Relaxed structures: Fm-3m KF(100) on R-3m B6O(01-12)

2 cells of KF(100) on 1 of B6O(01-12), with [010] along [01-1-1]; the film is strained by +1.8% and −2.8% in the plane and +0.5% along its normal. The learned potential PET-MAD placed the film on the substrate, for up to three pairs of terminations. DFT then relaxed up to 6 Å on each side of the interface, with the rest of the substrate held and the rest of the film rigid, and the same atoms of each slab alone.

The interface (60 B, 14 F, 14 K and 10 O atoms), relaxed in r2SCAN+rVV10:
98
Lattice="5.1304 0 0 0 5.3727 0 0 0 50.4" pbc="T T F"
B 0.871 2.69 7.161
B 2.248 1.88 7.423
B 2.247 3.498 7.428
O 0.12 0.002 7.734
B 0.741 1.202 8.087
B 0.742 4.173 8.087
B 3.31 2.689 8.523
B 4.955 2.688 8.554
B 2.32 1.252 9.023
B 2.316 4.124 9.027
O 2.938 0 9.478
B 0.782 1.81 9.789
B 0.781 3.564 9.791
B 2.293 2.687 10.039
B 3.664 0 10.77
B 0.052 0.896 11.001
B 0.05 4.478 11.002
O 2.999 2.687 11.353
B 3.636 1.412 11.794
B 3.636 3.961 11.794
B 0.977 0 12.231
B 2.665 0 12.264
B 0.006 1.412 12.701
B 0.006 3.961 12.701
O 0.632 2.686 13.15
B 3.597 0.89 13.492
B 3.597 4.483 13.492
B 5.115 0 13.741
B 1.341 2.686 14.46
B 2.858 1.796 14.709
B 2.858 3.576 14.709
O 0.693 0 15.051
B 1.319 1.275 15.5
B 1.319 4.098 15.5
B 3.791 2.686 15.937
B 0.348 2.686 15.97
B 2.819 1.275 16.408
B 2.819 4.098 16.408
O 3.445 0 16.857
B 1.28 1.796 17.198
B 1.28 3.576 17.198
B 2.797 2.686 17.447
B 4.154 0 18.166
B 0.541 0.89 18.416
B 0.541 4.483 18.416
O 3.507 2.686 18.757
B 4.132 1.412 19.206
B 4.132 3.961 19.206
B 1.473 0 19.644
B 3.161 0 19.676
B 0.502 1.412 20.114
B 0.502 3.961 20.114
O 1.138 2.686 20.545
B 4.096 0.889 20.909
B 4.096 4.483 20.908
B 0.485 0 21.151
B 1.846 2.687 21.853
B 3.362 1.81 22.131
B 3.362 3.563 22.131
O 1.21 0 22.443
B 1.825 1.264 22.894
B 1.825 4.109 22.894
B 0.86 2.686 23.34
B 4.327 2.686 23.353
B 3.383 1.216 23.821
B 3.384 4.157 23.821
O 3.994 0 24.204
B 1.882 1.889 24.504
B 1.882 3.483 24.503
B 3.342 2.687 24.823
F 3.888 2.686 26.217
K 3.724 0 26.752
K 1.117 2.686 27.401
F 1.152 0 27.634
K 1.191 -0.001 30.105
F 3.755 0 30.13
F 1.191 2.686 30.086
K 3.754 2.686 30.159
F 1.194 0.001 32.761
K 3.759 0.001 32.761
K 1.194 2.687 32.761
F 3.759 2.687 32.761
K 1.194 0.001 35.411
F 3.759 0.001 35.411
F 1.194 2.687 35.411
K 3.759 2.687 35.411
F 1.194 0.001 38.062
K 3.759 0.001 38.062
K 1.194 2.687 38.062
F 3.759 2.687 38.062
K 1.202 0.009 40.714
F 3.764 0.004 40.724
F 1.198 2.69 40.724
K 3.767 2.695 40.714
F 3.757 2.685 43.344
F 1.192 5.372 43.344
K 3.758 0.001 43.367
K 1.193 2.688 43.367

The strained slab of Fm-3m KF(100) alone (14 F and 14 K atoms), relaxed in r2SCAN+rVV10:
28
Lattice="5.1304 0 0 0 5.3727 0 0 0 30.24" pbc="T T F"
K 1.226 2.672 7.165
F 3.79 2.671 7.182
F 1.225 5.357 7.182
K 3.791 5.358 7.165
F 1.225 2.672 9.813
K 3.791 2.672 9.82
K 1.226 5.358 9.82
F 3.79 5.358 9.813
K 1.226 2.671 12.47
F 3.791 2.671 12.47
F 1.226 5.358 12.47
K 3.791 5.358 12.47
F 1.226 2.671 15.12
K 3.791 2.671 15.12
K 1.226 5.358 15.12
F 3.791 5.358 15.12
K 1.226 2.671 17.771
F 3.791 2.671 17.771
F 1.226 5.358 17.771
K 3.791 5.358 17.771
F 1.231 2.674 20.432
K 3.8 2.679 20.423
K 1.234 5.366 20.423
F 3.796 5.36 20.432
K 1.225 2.672 23.076
F 3.79 2.669 23.053
F 1.224 5.356 23.053
K 3.79 5.358 23.076
